Relaxed structures: La3ScGe3

Films of La3ScGe3 with (11-20) faces were cut to different thicknesses. Each has the bulk's composition, and bare surfaces. Indices refer to the conventional cell of the ordered crystal (P-6m2). The in-plane lattice was held at the bulk's, and all atoms relaxed.

La3ScGe3 (P-6m2), relaxed in PBE:
{"group": "P-6m2", "cell": {"a": 4.683, "c": 10.637}, "sites": [["Ge", "1c", "1/3", "2/3", 0], ["Ge", "2g", 0, 0, 0.3364], ["La", "1d", "1/3", "2/3", 0.5], ["La", "2i", "2/3", "1/3", 0.2037], ["Sc", "1a", 0, 0, 0]]}

La3ScGe3 (P-6m2), relaxed in r2SCAN:
{"group": "P-6m2", "cell": {"a": 4.662, "c": 10.767}, "sites": [["Ge", "1c", "1/3", "2/3", 0], ["Ge", "2g", 0, 0, 0.3355], ["La", "1d", "1/3", "2/3", 0.5], ["La", "2i", "2/3", "1/3", 0.2053], ["Sc", "1a", 0, 0, 0]]}

The (11-20) surface of La3ScGe3 (P-6m2), 4.7 Å film, relaxed in PBE:
14
Lattice="10.6368 0 0 0 8.112 0 0 0 15.3417" pbc="T T F"
Sc 0 3.663 6.159
La 1.92 6.8 6.519
La 8.716 6.8 6.519
Ge 3.309 4.142 6.689
Ge 7.328 4.142 6.689
Ge 0 1.148 6.968
La 5.318 1.697 7.001
La 5.318 5.753 8.341
Ge 0 5.204 8.374
Ge 3.309 0.086 8.652
Ge 7.328 0.086 8.652
La 1.92 2.744 8.823
La 8.716 2.744 8.823
Sc 0 7.719 9.182

The (11-20) surface of La3ScGe3 (P-6m2), 4.7 Å film, relaxed in r2SCAN:
14
Lattice="10.766 0 0 0 8.0746 0 0 0 15.3417" pbc="T T F"
Sc 0 3.611 6.164
La 1.957 6.765 6.536
La 8.809 6.765 6.536
Ge 3.371 4.132 6.722
Ge 7.395 4.132 6.722
Ge 0 1.135 7.001
La 5.383 1.721 6.974
Ge 0 5.173 8.341
La 5.383 5.759 8.367
Ge 3.371 0.094 8.62
Ge 7.395 0.094 8.62
La 1.957 2.728 8.806
La 8.809 2.728 8.806
Sc 0 7.649 9.178

The (11-20) surface of La3ScGe3 (P-6m2), 7.0 Å film, relaxed in PBE:
21
Lattice="10.6368 0 0 0 8.112 0 0 0 17.6835" pbc="T T F"
Sc 0 3.765 6.302
Ge 2.937 4.032 6.374
Ge 7.7 4.032 6.374
Ge 0 1.114 6.507
La 5.318 2.092 6.695
La 2.16 6.834 6.771
La 8.477 6.834 6.771
Ge 3.995 0.05 8.842
Ge 6.642 0.05 8.842
La 2.065 2.559 8.842
La 8.571 2.559 8.842
La 5.318 5.246 8.842
Ge 0 5.287 8.842
Sc 0 7.964 8.842
La 2.16 6.834 10.913
La 8.477 6.834 10.913
La 5.318 2.092 10.988
Ge 0 1.114 11.176
Ge 2.937 4.032 11.31
Ge 7.7 4.032 11.31
Sc 0 3.765 11.381

The (11-20) surface of La3ScGe3 (P-6m2), 7.0 Å film, relaxed in r2SCAN:
21
Lattice="10.766 0 0 0 8.0746 0 0 0 17.6835" pbc="T T F"
Sc 0 3.714 6.318
Ge 2.95 4.014 6.385
Ge 7.816 4.014 6.385
Ge 0 1.09 6.54
La 5.383 2.132 6.683
La 2.197 6.809 6.784
La 8.569 6.809 6.784
Ge 4.081 0.064 8.842
Ge 6.685 0.064 8.842
La 2.094 2.527 8.842
La 8.672 2.527 8.842
Ge 0 5.249 8.842
La 5.383 5.247 8.842
Sc 0 7.904 8.842
La 2.197 6.809 10.899
La 8.569 6.809 10.899
La 5.383 2.132 11
Ge 0 1.09 11.143
Ge 2.95 4.014 11.298
Ge 7.816 4.014 11.298
Sc 0 3.714 11.366

The (11-20) surface of La3ScGe3 (P-6m2), 9.4 Å film, relaxed in PBE:
28
Lattice="10.6368 0 0 0 8.112 0 0 0 20.0252" pbc="T T F"
Sc 0 3.683 6.392
Ge 3.009 4.063 6.534
Ge 7.628 4.063 6.534
La 5.318 1.961 6.604
Ge 0 1.104 6.773
La 2.099 6.896 6.754
La 8.538 6.896 6.754
La 5.318 5.305 8.594
Ge 0 5.385 8.601
Ge 3.966 0.058 8.776
Ge 6.671 0.058 8.776
La 2.2 2.609 9.005
La 8.436 2.609 9.005
Sc 0 8.04 9.097
Sc 0 3.984 10.929
La 2.2 6.665 11.02
La 8.436 6.665 11.02
Ge 3.966 4.114 11.249
Ge 6.671 4.114 11.249
La 5.318 1.249 11.431
Ge 0 1.329 11.424
La 2.099 2.84 13.271
La 8.538 2.84 13.271
Ge 0 5.16 13.252
La 5.318 6.017 13.421
Ge 3.009 0.007 13.491
Ge 7.628 0.007 13.491
Sc 0 7.739 13.633

The (11-20) surface of La3ScGe3 (P-6m2), 9.4 Å film, relaxed in r2SCAN:
28
Lattice="10.766 0 0 0 8.0746 0 0 0 20.0252" pbc="T T F"
Sc 0 3.639 6.448
La 5.383 1.977 6.571
Ge 3.059 4.045 6.573
Ge 7.707 4.045 6.573
Ge 0 1.082 6.821
La 2.131 6.869 6.785
La 8.634 6.869 6.785
La 5.383 5.288 8.589
Ge 0 5.371 8.605
Ge 4.053 0.072 8.767
Ge 6.713 0.072 8.767
La 2.241 2.58 9.021
La 8.525 2.58 9.021
Sc 0 7.999 9.126
Sc 0 3.961 10.899
La 2.241 6.617 11.004
La 8.525 6.617 11.004
Ge 4.053 4.109 11.258
Ge 6.713 4.109 11.258
Ge 0 1.333 11.42
La 5.383 1.25 11.436
La 2.131 2.831 13.241
La 8.634 2.831 13.241
Ge 0 5.119 13.204
Ge 3.059 0.008 13.452
Ge 7.707 0.008 13.452
La 5.383 6.014 13.455
Sc 0 7.676 13.577

The (11-20) surface of La3ScGe3 (P-6m2), 11.7 Å film, relaxed in PBE:
35
Lattice="10.6368 0 0 0 8.112 0 0 0 22.3669" pbc="T T F"
Sc 0 3.558 6.258
Ge 2.957 3.995 6.437
Ge 7.68 3.995 6.437
La 5.318 1.965 6.52
La 2.016 6.832 6.773
La 8.62 6.832 6.773
Ge 0 1.031 7.077
Ge 0 5.226 8.534
La 5.318 5.304 8.487
Ge 3.944 0.081 8.663
Ge 6.693 0.081 8.663
La 2.097 2.688 9.012
La 8.539 2.688 9.012
Sc 0 7.831 9.413
La 5.318 1.367 11.183
Ge 0 1.802 11.183
Ge 3.944 4.103 11.183
Ge 6.693 4.103 11.183
Sc 0 4.65 11.183
La 2.61 6.803 11.183
La 8.026 6.803 11.183
Sc 0 7.831 12.954
La 2.097 2.688 13.355
La 8.539 2.688 13.355
Ge 3.944 0.081 13.704
Ge 6.693 0.081 13.704
Ge 0 5.226 13.832
La 5.318 5.304 13.88
Ge 0 1.031 15.29
La 2.016 6.832 15.594
La 8.62 6.832 15.594
La 5.318 1.965 15.847
Ge 2.957 3.995 15.93
Ge 7.68 3.995 15.93
Sc 0 3.558 16.109

The (11-20) surface of La3ScGe3 (P-6m2), 11.7 Å film, relaxed in r2SCAN:
35
Lattice="10.766 0 0 0 8.0746 0 0 0 22.3669" pbc="T T F"
Sc 0 3.519 6.299
La 5.383 1.967 6.509
Ge 3.008 3.979 6.463
Ge 7.758 3.979 6.463
La 2.059 6.805 6.802
La 8.707 6.805 6.802
Ge 0 1.01 7.103
Ge 0 5.215 8.547
La 5.383 5.278 8.505
Ge 4.017 0.08 8.678
Ge 6.749 0.08 8.678
La 2.122 2.675 9.01
La 8.644 2.675 9.01
Sc 0 7.799 9.423
La 5.383 1.377 11.183
Ge 0 1.788 11.183
Ge 3.974 4.089 11.183
Ge 6.792 4.089 11.183
Sc 0 4.621 11.183
La 2.625 6.767 11.183
La 8.141 6.767 11.183
Sc 0 7.799 12.944
La 2.122 2.675 13.357
La 8.644 2.675 13.357
Ge 4.017 0.08 13.689
Ge 6.749 0.08 13.689
Ge 0 5.215 13.82
La 5.383 5.278 13.862
Ge 0 1.01 15.264
La 2.059 6.805 15.565
La 8.707 6.805 15.565
La 5.383 1.967 15.858
Ge 3.008 3.979 15.904
Ge 7.758 3.979 15.904
Sc 0 3.519 16.068
